Relaxed structures: amorphous Al0.5Zn0.5O0.91N0.23 on GaN

The learned potential PET-MAD made the insulator by melting and quenching. DFT then relaxed each cell, the stacks only partly.

A periodic stack with two interfaces, and hydrogen caps where the channel is cut (Al33Ga120H18N137O66Zn33), relaxed in r2SCAN:
407
Lattice="9.5674 5.5237 0 -9.5674 5.5237 0 0 0 48.2694" pbc="T T T"
Ga 0.006 0.052 0.006
Ga 1.609 2.813 0.038
Ga 3.221 5.585 0.002
Ga -4.741 2.816 0.084
Ga 0 5.585 0.059
Ga 1.607 8.324 0.066
N -3.127 1.909 0.617
N 0.01 1.9 0.645
N 3.201 1.907 0.645
N -1.577 4.632 0.619
N -4.747 4.679 0.617
N 1.609 4.661 0.603
N 4.797 4.663 0.636
N 7.971 4.665 0.64
N -7.953 4.648 0.672
N -3.162 7.424 0.655
N 0.009 7.407 0.655
N 3.204 7.417 0.679
Ga -3.171 1.845 2.572
Ga -0.006 1.848 2.586
Ga 3.194 1.851 2.591
Ga -7.972 4.613 2.6
Ga -4.779 4.62 2.582
Ga -1.6 4.598 2.581
Ga 1.599 4.612 2.59
Ga 4.791 4.611 2.576
Ga 7.968 4.612 2.575
Ga -3.185 7.376 2.583
Ga -0.004 7.376 2.603
Ga 3.188 7.371 2.611
N 0 0 3.237
N -4.784 2.762 3.237
N -1.595 2.762 3.237
N 1.595 2.762 3.237
N 4.784 2.762 3.237
N -6.378 5.524 3.237
N -3.189 5.524 3.237
N 0 5.524 3.237
N 3.189 5.524 3.237
N 6.378 5.524 3.237
N -1.595 8.286 3.237
N 1.595 8.286 3.237
Ga 0 0 5.194
Ga -4.784 2.762 5.194
Ga -1.595 2.762 5.194
Ga 1.595 2.762 5.194
Ga 4.784 2.762 5.194
Ga -6.378 5.524 5.194
Ga -3.189 5.524 5.194
Ga 0 5.524 5.194
Ga 3.189 5.524 5.194
Ga 6.378 5.524 5.194
Ga -1.595 8.286 5.194
Ga 1.595 8.286 5.194
N -3.189 1.841 5.835
N 0 1.841 5.835
N 3.189 1.841 5.835
N -7.973 4.603 5.835
N -4.784 4.603 5.835
N -1.595 4.603 5.835
N 1.595 4.603 5.835
N 4.784 4.603 5.835
N 7.973 4.603 5.835
N -3.189 7.365 5.835
N 0 7.365 5.835
N 3.189 7.365 5.835
Ga -3.189 1.841 7.791
Ga 0 1.841 7.791
Ga 3.189 1.841 7.791
Ga -7.973 4.603 7.791
Ga -4.784 4.603 7.791
Ga -1.595 4.603 7.791
Ga 1.595 4.603 7.791
Ga 4.784 4.603 7.791
Ga 7.973 4.603 7.791
Ga -3.189 7.365 7.791
Ga 0 7.365 7.791
Ga 3.189 7.365 7.791
N 0 0 8.432
N -4.784 2.762 8.432
N -1.595 2.762 8.432
N 1.595 2.762 8.432
N 4.784 2.762 8.432
N -6.378 5.524 8.432
N -3.189 5.524 8.432
N 0 5.524 8.432
N 3.189 5.524 8.432
N 6.378 5.524 8.432
N -1.595 8.286 8.432
N 1.595 8.286 8.432
Ga 0 0 10.389
Ga -4.784 2.762 10.389
Ga -1.595 2.762 10.389
Ga 1.595 2.762 10.389
Ga 4.784 2.762 10.389
Ga -6.378 5.524 10.389
Ga -3.189 5.524 10.389
Ga 0 5.524 10.389
Ga 3.189 5.524 10.389
Ga 6.378 5.524 10.389
Ga -1.595 8.286 10.389
Ga 1.595 8.286 10.389
N -3.189 1.841 11.029
N 0 1.841 11.029
N 3.189 1.841 11.029
N -7.973 4.603 11.029
N -4.784 4.603 11.029
N -1.595 4.603 11.029
N 1.595 4.603 11.029
N 4.784 4.603 11.029
N 7.973 4.603 11.029
N -3.189 7.365 11.029
N 0 7.365 11.029
N 3.189 7.365 11.029
H -3.189 1.841 12.049
H 0 1.841 12.049
H 3.189 1.841 12.049
H -7.973 4.603 12.049
H -1.595 4.603 12.049
H 4.784 4.603 12.049
H -3.189 7.365 12.049
H 0 7.365 12.049
H 3.189 7.365 12.049
H -3.189 1.841 16.009
H 0 1.841 16.009
H 3.189 1.841 16.009
H -7.973 4.603 16.009
H -1.595 4.603 16.009
H 4.784 4.603 16.009
H -3.189 7.365 16.009
H 0 7.365 16.009
H 3.189 7.365 16.009
N -3.189 1.841 17.029
N 0 1.841 17.029
N 3.189 1.841 17.029
N -7.973 4.603 17.029
N -4.784 4.603 17.029
N -1.595 4.603 17.029
N 1.595 4.603 17.029
N 4.784 4.603 17.029
N 7.973 4.603 17.029
N -3.189 7.365 17.029
N 0 7.365 17.029
N 3.189 7.365 17.029
Ga 0 0 17.669
Ga -4.784 2.762 17.669
Ga -1.595 2.762 17.669
Ga 1.595 2.762 17.669
Ga 4.784 2.762 17.669
Ga -6.378 5.524 17.669
Ga -3.189 5.524 17.669
Ga 0 5.524 17.669
Ga 3.189 5.524 17.669
Ga 6.378 5.524 17.669
Ga -1.595 8.286 17.669
Ga 1.595 8.286 17.669
N 0 0 19.626
N -4.784 2.762 19.626
N -1.595 2.762 19.626
N 1.595 2.762 19.626
N 4.784 2.762 19.626
N -6.378 5.524 19.626
N -3.189 5.524 19.626
N 0 5.524 19.626
N 3.189 5.524 19.626
N 6.378 5.524 19.626
N -1.595 8.286 19.626
N 1.595 8.286 19.626
Ga -3.189 1.841 20.266
Ga 0 1.841 20.266
Ga 3.189 1.841 20.266
Ga -7.973 4.603 20.266
Ga -4.784 4.603 20.266
Ga -1.595 4.603 20.266
Ga 1.595 4.603 20.266
Ga 4.784 4.603 20.266
Ga 7.973 4.603 20.266
Ga -3.189 7.365 20.266
Ga 0 7.365 20.266
Ga 3.189 7.365 20.266
N -3.189 1.841 22.223
N 0 1.841 22.223
N 3.189 1.841 22.223
N -7.973 4.603 22.223
N -4.784 4.603 22.223
N -1.595 4.603 22.223
N 1.595 4.603 22.223
N 4.784 4.603 22.223
N 7.973 4.603 22.223
N -3.189 7.365 22.223
N 0 7.365 22.223
N 3.189 7.365 22.223
Ga 0 0 22.863
Ga -4.784 2.762 22.863
Ga -1.595 2.762 22.863
Ga 1.595 2.762 22.863
Ga 4.784 2.762 22.863
Ga -6.378 5.524 22.863
Ga -3.189 5.524 22.863
Ga 0 5.524 22.863
Ga 3.189 5.524 22.863
Ga 6.378 5.524 22.863
Ga -1.595 8.286 22.863
Ga 1.595 8.286 22.863
N 0 0 24.82
N -4.784 2.762 24.82
N -1.595 2.762 24.82
N 1.595 2.762 24.82
N 4.784 2.762 24.82
N -6.378 5.524 24.82
N -3.189 5.524 24.82
N 0 5.524 24.82
N 3.189 5.524 24.82
N 6.378 5.524 24.82
N -1.595 8.286 24.82
N 1.595 8.286 24.82
Ga 1.605 4.595 25.442
Ga 7.967 4.61 25.446
Ga 0.002 7.368 25.425
Ga -0.008 1.844 25.47
Ga -7.967 4.603 25.463
Ga -4.777 4.602 25.509
Ga -1.612 4.59 25.464
Ga 4.776 4.594 25.497
Ga -3.205 7.349 25.477
Ga -6.374 7.363 25.464
Ga 3.191 7.353 25.482
Ga 6.37 7.365 25.499
N -0.018 1.793 27.427
N -1.609 4.529 27.403
N 1.579 4.526 27.38
N -6.386 7.32 27.403
N -3.206 7.296 27.434
N -0.022 7.332 27.377
N 3.146 7.287 27.422
N -1.605 10.102 27.403
N 1.601 10.086 27.427
N 4.756 4.534 27.453
N -4.771 4.585 27.482
N 6.33 7.322 27.451
Ga -0.016 5.459 27.88
Ga -1.633 8.246 27.923
Ga 1.586 2.689 27.993
Ga 6.337 5.48 28.048
Ga 1.586 8.244 28.018
Ga 0.011 11.009 28.026
Ga 3.144 5.441 28.15
Ga -6.377 5.496 28.075
Ga 4.713 8.248 28.15
Ga -1.625 2.697 28.159
Ga -3.142 5.456 28.179
Ga -4.792 8.204 28.155
O 0.142 5.568 29.767
O 1.675 2.681 29.935
O 6.433 5.176 29.922
O -6.558 5.665 29.94
O 1.33 8.155 29.895
O -1.484 8.282 29.857
O -0.147 10.884 29.899
N -1.64 2.664 30.03
N 2.958 5.23 30.043
O -2.76 5.523 30.01
N 4.47 8.202 30.007
N -4.868 8.023 30.053
Al -0.093 7.234 30.401
Al -1.627 10.006 30.481
Al 1.398 4.39 30.59
Al -6.45 7.286 30.648
Zn -3.372 2.191 30.717
Zn 4.653 4.384 30.674
Zn 3.056 7.041 30.715
Zn -1.362 4.403 30.91
Zn -3.376 7.129 30.879
Zn -0.378 1.666 31.037
Zn -5.852 4.11 30.965
Zn 0.941 9.743 31.306
N 0.329 4.127 32.074
O -0.08 7.27 32.1
O -1.011 9.948 32.081
O 3.018 1.775 32.449
N 2.467 9.574 32.439
O 5.824 7.233 32.497
O 4.672 4.285 32.62
O 2.597 6.715 32.747
O -2.777 6.958 32.733
O -0.524 1.346 32.933
Zn 0.922 5.673 33.103
Zn 4.479 6.098 33.106
Al -1.217 7.441 33.416
Al 3.69 3.126 33.46
Zn -6.985 5.593 33.586
Zn -2.373 1.915 33.746
Zn 0.392 2.995 33.682
Al 8.768 5.166 33.701
Al 2.624 8.231 33.663
Zn -4.049 6.191 33.834
O 2.487 4.054 34.318
O -1.03 8.914 34.371
O -5.236 4.92 34.456
O -0.525 6.169 34.461
O -4.938 7.74 34.64
O -8.741 5.144 34.662
O 7.54 5.831 34.849
O 3.999 7.623 34.79
O -2.828 3.359 34.916
Al -4.523 3.541 35.307
O 1.696 8.184 35.262
N 0.434 2.78 35.704
Al 0.162 9.06 35.661
Zn 5.326 3.192 35.961
Al 1.902 3.891 35.971
Zn 0.936 0.973 36.09
Al 2.764 6.941 36.055
Zn -1.4 3.208 36.231
Al -0.289 6.112 36.201
O 1.496 5.646 36.311
Al 7.37 5.563 36.57
O -0.453 7.756 36.799
O -0.493 10.339 36.896
O -1.476 5.065 37.004
O 3.2 3.366 37.063
N -4.656 3.764 37.156
N 6.231 4.219 37.189
O 3.95 6.56 37.283
O -2.624 1.582 37.39
Zn -3.295 5.26 37.453
O -7.498 5.511 37.601
Zn -2.019 8.417 37.751
Zn 4.418 4.726 37.934
Al 5.256 7.606 37.919
Al -5.816 4.88 38.125
Zn 3.383 1.988 38.428
Al 0.505 10.459 38.394
N -4.578 6.32 38.573
O -0.372 0.722 39.1
O -1.942 7.599 39.474
Zn -2.195 1.591 39.646
O -6.29 4.087 39.556
O 0.469 9.168 39.585
O 1.988 2.279 39.816
O 3.752 4.57 39.755
N 5.399 7.209 39.773
Al -3.377 6.66 40.026
Al 0.459 1.546 40.398
Al -0.655 8.193 40.521
Zn -5.075 3.132 40.692
Al 2.485 3.737 40.664
Al 4.533 5.833 40.746
O -0.942 2.543 40.776
Zn -0.963 4.414 40.937
Zn 1.959 9.828 40.945
O -2.581 5.351 41.001
O 0.989 4.533 41.128
O -3.955 7.532 41.409
O 5.745 4.904 41.643
O -8.706 5.823 41.603
O 0.169 7.029 41.603
O 3.081 6.228 41.775
O -1.221 9.068 41.991
O 3.283 3.315 42.214
N -6.239 3.602 42.227
Al 5.028 3.324 42.354
Al 1.272 5.731 42.413
Al 7.157 4.678 42.75
Zn -2.844 6.449 42.762
Al 3.204 7.498 43.039
Zn -5.428 4.95 43.106
Al -0.149 7.962 43.156
Al -9.289 5.61 43.263
Zn 1.916 2.976 43.539
O 8.123 5.926 43.512
O 6.118 3.612 43.727
O 1.531 7.135 43.651
O -4.432 6.209 43.829
O -1.322 6.844 43.95
N 0.932 4.521 44.035
O 0.363 9.474 44.029
O 1.402 1.191 44.084
O 4.388 7.005 44.134
Zn 1.803 5.905 45.246
Zn -1.596 0.942 45.639
Al 0.125 3.845 45.617
Zn 6.394 3.804 45.703
Zn -4.721 6.526 45.72
Al -1.508 6.631 45.718
Al 1.584 1.031 45.841
Al 4.764 6.627 45.76
Al 0.113 9.341 45.821
Zn -6.328 3.818 45.994
O -1.258 2.896 46.248
N -6.418 5.696 46.33
N 6.285 5.719 46.28
N -1.396 8.376 46.321
N 0.096 0.058 46.364
O 1.429 2.768 46.401
O -0.109 5.539 46.382
O -2.928 5.831 46.397
O 3.285 5.811 46.427
O -4.673 8.321 46.429
O 1.54 8.43 46.439
O 4.703 8.258 46.511
Ga -1.549 2.822 48.156
Ga 4.806 2.825 48.247
Ga -3.141 5.601 48.241
Ga 6.388 5.589 48.182
Ga -1.586 8.362 48.233
Ga -6.367 5.596 48.261

A periodic stack with two interfaces, and hydrogen caps where the channel is cut (Al33Ga120H18N137O66Zn33), relaxed in r2SCAN:
407
Lattice="9.5674 5.5237 0 -9.5674 5.5237 0 0 0 47.6572" pbc="T T T"
Ga -1.566 2.796 0.019
Ga -4.79 8.27 0.043
Ga 1.585 2.795 0.094
Ga -6.444 5.531 0.109
Ga -3.216 5.545 0.112
Ga 0.003 5.591 0.081
Ga -0.006 11.034 0.083
N 3.241 7.302 0.526
N -3.145 1.852 0.636
N 1.634 4.647 0.583
N 4.811 4.6 0.572
N -3.177 7.384 0.642
N -0.007 1.849 0.672
N 3.165 1.859 0.695
N -4.831 4.602 0.662
N -1.6 4.636 0.674
N 0.005 7.404 0.671
N -1.584 10.128 0.677
N 1.579 10.085 0.651
Ga 4.779 4.613 2.543
Ga 3.194 7.345 2.515
Ga -3.183 1.84 2.584
Ga -0.006 1.842 2.616
Ga 3.188 1.847 2.628
Ga -4.793 4.595 2.611
Ga -1.592 4.607 2.616
Ga 1.614 4.621 2.561
Ga -3.181 7.376 2.594
Ga -0.001 7.379 2.59
Ga -1.599 10.123 2.6
Ga 1.589 10.11 2.601
N 0 0 3.237
N -4.784 2.762 3.237
N -1.595 2.762 3.237
N 1.595 2.762 3.237
N 4.784 2.762 3.237
N -6.378 5.524 3.237
N -3.189 5.524 3.237
N 0 5.524 3.237
N 3.189 5.524 3.237
N 6.378 5.524 3.237
N -1.595 8.286 3.237
N 1.595 8.286 3.237
Ga 0 0 5.194
Ga -4.784 2.762 5.194
Ga -1.595 2.762 5.194
Ga 1.595 2.762 5.194
Ga 4.784 2.762 5.194
Ga -6.378 5.524 5.194
Ga -3.189 5.524 5.194
Ga 0 5.524 5.194
Ga 3.189 5.524 5.194
Ga 6.378 5.524 5.194
Ga -1.595 8.286 5.194
Ga 1.595 8.286 5.194
N -3.189 1.841 5.835
N 0 1.841 5.835
N 3.189 1.841 5.835
N -7.973 4.603 5.835
N -4.784 4.603 5.835
N -1.595 4.603 5.835
N 1.595 4.603 5.835
N 4.784 4.603 5.835
N 7.973 4.603 5.835
N -3.189 7.365 5.835
N 0 7.365 5.835
N 3.189 7.365 5.835
Ga -3.189 1.841 7.792
Ga 0 1.841 7.792
Ga 3.189 1.841 7.792
Ga -7.973 4.603 7.792
Ga -4.784 4.603 7.792
Ga -1.595 4.603 7.792
Ga 1.595 4.603 7.792
Ga 4.784 4.603 7.792
Ga 7.973 4.603 7.792
Ga -3.189 7.365 7.792
Ga 0 7.365 7.792
Ga 3.189 7.365 7.792
N 0 0 8.432
N -4.784 2.762 8.432
N -1.595 2.762 8.432
N 1.595 2.762 8.432
N 4.784 2.762 8.432
N -6.378 5.524 8.432
N -3.189 5.524 8.432
N 0 5.524 8.432
N 3.189 5.524 8.432
N 6.378 5.524 8.432
N -1.595 8.286 8.432
N 1.595 8.286 8.432
Ga 0 0 10.389
Ga -4.784 2.762 10.389
Ga -1.595 2.762 10.389
Ga 1.595 2.762 10.389
Ga 4.784 2.762 10.389
Ga -6.378 5.524 10.389
Ga -3.189 5.524 10.389
Ga 0 5.524 10.389
Ga 3.189 5.524 10.389
Ga 6.378 5.524 10.389
Ga -1.595 8.286 10.389
Ga 1.595 8.286 10.389
N -3.189 1.841 11.029
N 0 1.841 11.029
N 3.189 1.841 11.029
N -7.973 4.603 11.029
N -4.784 4.603 11.029
N -1.595 4.603 11.029
N 1.595 4.603 11.029
N 4.784 4.603 11.029
N 7.973 4.603 11.029
N -3.189 7.365 11.029
N 0 7.365 11.029
N 3.189 7.365 11.029
H -3.189 1.841 12.049
H 0 1.841 12.049
H 3.189 1.841 12.049
H -7.973 4.603 12.049
H -1.595 4.603 12.049
H 4.784 4.603 12.049
H -3.189 7.365 12.049
H 0 7.365 12.049
H 3.189 7.365 12.049
H -3.189 1.841 16.009
H 0 1.841 16.009
H 3.189 1.841 16.009
H -7.973 4.603 16.009
H -1.595 4.603 16.009
H 4.784 4.603 16.009
H -3.189 7.365 16.009
H 0 7.365 16.009
H 3.189 7.365 16.009
N -3.189 1.841 17.029
N 0 1.841 17.029
N 3.189 1.841 17.029
N -7.973 4.603 17.029
N -4.784 4.603 17.029
N -1.595 4.603 17.029
N 1.595 4.603 17.029
N 4.784 4.603 17.029
N 7.973 4.603 17.029
N -3.189 7.365 17.029
N 0 7.365 17.029
N 3.189 7.365 17.029
Ga 0 0 17.669
Ga -4.784 2.762 17.669
Ga -1.595 2.762 17.669
Ga 1.595 2.762 17.669
Ga 4.784 2.762 17.669
Ga -6.378 5.524 17.669
Ga -3.189 5.524 17.669
Ga 0 5.524 17.669
Ga 3.189 5.524 17.669
Ga 6.378 5.524 17.669
Ga -1.595 8.286 17.669
Ga 1.595 8.286 17.669
N 0 0 19.626
N -4.784 2.762 19.626
N -1.595 2.762 19.626
N 1.595 2.762 19.626
N 4.784 2.762 19.626
N -6.378 5.524 19.626
N -3.189 5.524 19.626
N 0 5.524 19.626
N 3.189 5.524 19.626
N 6.378 5.524 19.626
N -1.595 8.286 19.626
N 1.595 8.286 19.626
Ga -3.189 1.841 20.266
Ga 0 1.841 20.266
Ga 3.189 1.841 20.266
Ga -7.973 4.603 20.266
Ga -4.784 4.603 20.266
Ga -1.595 4.603 20.266
Ga 1.595 4.603 20.266
Ga 4.784 4.603 20.266
Ga 7.973 4.603 20.266
Ga -3.189 7.365 20.266
Ga 0 7.365 20.266
Ga 3.189 7.365 20.266
N -3.189 1.841 22.223
N 0 1.841 22.223
N 3.189 1.841 22.223
N -7.973 4.603 22.223
N -4.784 4.603 22.223
N -1.595 4.603 22.223
N 1.595 4.603 22.223
N 4.784 4.603 22.223
N 7.973 4.603 22.223
N -3.189 7.365 22.223
N 0 7.365 22.223
N 3.189 7.365 22.223
Ga 0 0 22.863
Ga -4.784 2.762 22.863
Ga -1.595 2.762 22.863
Ga 1.595 2.762 22.863
Ga 4.784 2.762 22.863
Ga -6.378 5.524 22.863
Ga -3.189 5.524 22.863
Ga 0 5.524 22.863
Ga 3.189 5.524 22.863
Ga 6.378 5.524 22.863
Ga -1.595 8.286 22.863
Ga 1.595 8.286 22.863
N 0 0 24.82
N -4.784 2.762 24.82
N -1.595 2.762 24.82
N 1.595 2.762 24.82
N 4.784 2.762 24.82
N -6.378 5.524 24.82
N -3.189 5.524 24.82
N 0 5.524 24.82
N 3.189 5.524 24.82
N 6.378 5.524 24.82
N -1.595 8.286 24.82
N 1.595 8.286 24.82
Ga -4.782 4.613 25.434
Ga 3.177 7.355 25.412
Ga 6.385 7.358 25.435
Ga 0.002 1.845 25.469
Ga -7.969 4.608 25.466
Ga -1.588 4.612 25.469
Ga 1.586 4.605 25.469
Ga 4.791 4.606 25.482
Ga 7.965 4.598 25.509
Ga -6.379 7.36 25.485
Ga -3.189 7.37 25.483
Ga -0.01 7.361 25.49
N 3.151 7.336 27.327
N -3.188 1.844 27.373
N -0.008 1.856 27.43
N -7.96 4.613 27.42
N -4.769 4.594 27.366
N -1.586 4.625 27.418
N 1.574 4.589 27.399
N 4.808 4.607 27.44
N -3.211 7.36 27.44
N -0.027 7.37 27.449
N 7.95 4.597 27.496
N -6.385 7.327 27.463
Ga 4.738 8.264 27.847
Ga -1.612 2.788 27.989
Ga -3.19 5.512 28.035
Ga 3.174 5.502 28.037
Ga 1.588 8.285 27.97
Ga 0 0.001 28.068
Ga 1.6 2.764 28.054
Ga 4.766 2.762 28.069
Ga -6.339 5.462 28.1
Ga 6.378 5.568 28.138
Ga 0.001 5.528 28.164
Ga -1.626 8.265 28.169
O 4.607 8.122 29.702
O 1.768 8.28 29.84
O 0.146 0.146 29.875
O -1.806 2.766 29.877
O 4.693 2.801 29.948
O -6.047 5.285 29.949
O -3.228 5.425 29.904
N 3.099 5.551 29.92
O 1.642 2.88 29.958
O 6.218 5.943 29.994
O -1.692 8.046 30.009
N 0.075 5.465 30.074
Al -3.39 2.147 30.481
Al 3.158 7.311 30.451
Zn -0.096 1.892 30.626
Al 1.65 4.612 30.604
Zn 4.751 4.729 30.677
Zn 0.016 7.331 30.765
Zn -1.57 4.765 30.911
Zn -6.305 7.112 30.871
Zn -3.343 7.474 30.855
Zn 1.287 10.036 30.895
Al -4.56 4.835 30.967
O -3.794 3.348 31.737
O -7.625 6.035 32.033
N -4.644 6.288 32.182
O 3.293 7.293 32.182
O 0.623 8.573 32.187
O 1.765 4.576 32.356
O -0.203 2.406 32.464
O 4.847 4.55 32.555
N -1.713 4.918 32.929
Zn 0.048 4.304 33.03
Zn 2.314 8.546 33.148
Al 0.712 1.109 33.176
Zn 3.228 5.54 33.179
Zn -2.86 6.393 33.159
O -2.462 8.289 33.215
Zn -6.156 6.056 33.472
Zn -0.701 9.067 33.52
Zn -2.857 3.498 33.564
O 9.102 5.432 33.584
Al 5.76 3.773 33.797
O -6.579 4.283 34.418
O 1.785 1.468 34.526
O 6.478 4.971 34.934
Zn 7.997 6.064 34.988
N -3.513 2.622 35.129
N 4.757 2.938 35.141
N 3.417 5.698 35.127
Zn 5.096 6.527 35.06
O 0.395 8.818 35.347
Zn 3.121 3.861 35.692
Zn -4.915 6.81 35.801
Al 1.903 9.668 35.826
Zn -4.823 3.811 35.9
Al 1.06 1.639 36.162
O -0.716 1.677 36.195
Zn 2.261 6.693 36.164
Zn -3.363 9.035 36.442
O 0.487 6.294 36.549
O 1.496 3.31 36.568
O -2.1 7.432 36.58
Al -0.357 7.808 36.624
Zn -2.335 2.72 36.744
O 2.949 8.496 36.796
Zn 0.063 4.479 36.962
N -4.652 5.446 37.027
N -7.794 5.596 36.981
O -1.84 4.564 37.067
Al -2.811 5.976 37.385
O 6.52 4.444 38.015
Al -6.228 5.901 38.03
O 0.26 8.642 38.087
Zn 5.205 5.71 38.304
O 5.562 7.654 38.333
Al 0.956 10.23 38.409
O -6.081 7.523 38.509
Zn 3.638 8.383 38.611
O -0.85 3.105 39.114
O 9.259 5.623 39.071
O -2.599 6.325 39.102
O 3.726 4.899 39.18
O -6.947 4.673 39.348
O 1.104 5.967 39.488
Zn -1.869 9.95 39.528
Al 3.675 3.189 39.73
Zn -0.116 7.397 39.676
Zn -2.22 4.537 39.769
Al -0.786 1.533 39.897
Zn 0.481 4.138 40.018
Al 5.812 7.607 40.16
O 3.929 7.292 40.289
Al 2.635 5.703 40.386
O 7.122 6.41 40.35
Al -2.983 7.416 40.491
O -4.482 8.393 40.73
N -1.42 8.418 40.677
O 2.243 3.684 40.792
N -3.289 3.576 41.05
O 0.389 1.728 41.214
Al -7.08 4.983 41.252
O -0.777 4.826 41.469
O -6.499 6.645 41.452
O -3.61 6.292 41.674
O 0.861 10.067 41.747
O -5.897 3.885 42.03
N 2.124 6.373 42.096
Al 3.615 7.595 42.084
Al 1.922 2.368 42.158
Al -0.503 8.971 42.238
Al -1.847 3.546 42.291
Al -4.233 4.744 42.338
Al -4.943 7.419 42.373
Al -0.21 0.718 42.641
Al 0.341 5.817 42.563
Zn 6.652 5.987 42.711
O -1.475 1.98 42.933
N 4.871 6.617 42.989
O 3.265 3.009 43.228
N 8.235 4.84 43.241
N -0.39 7.367 43.316
O 1.224 1.269 43.533
O -2.932 4.233 43.535
O -3.894 8.462 43.538
O 0.547 4.338 43.559
O -5.063 5.928 43.558
Zn 2.974 5.607 43.67
Zn -2.231 7.797 44.016
Al 4.331 3.535 44.585
Zn 5.132 6.514 44.934
Al 8.171 4.743 45.103
Al 0.103 7.411 45.141
Al 1.411 1.058 45.228
Al -3.059 3.836 45.206
Al 0.128 3.99 45.181
Al -5.033 6.199 45.232
N 3.693 5.105 45.429
N -1.346 8.48 45.72
O -4.304 2.766 45.824
O -1.46 3.323 45.819
O 6.739 5.555 45.802
O 1.597 8.003 45.777
O 0.036 0.107 45.852
O 1.259 2.741 45.885
O -3.58 5.408 45.92
O 0.012 5.662 45.862
O -6.661 5.814 45.89
O -4.95 7.864 45.877
Ga 3.257 5.461 47.308
Ga -4.751 2.758 47.635
Ga 6.431 5.526 47.631
Ga 1.629 8.244 47.564
Ga -1.581 8.311 47.577
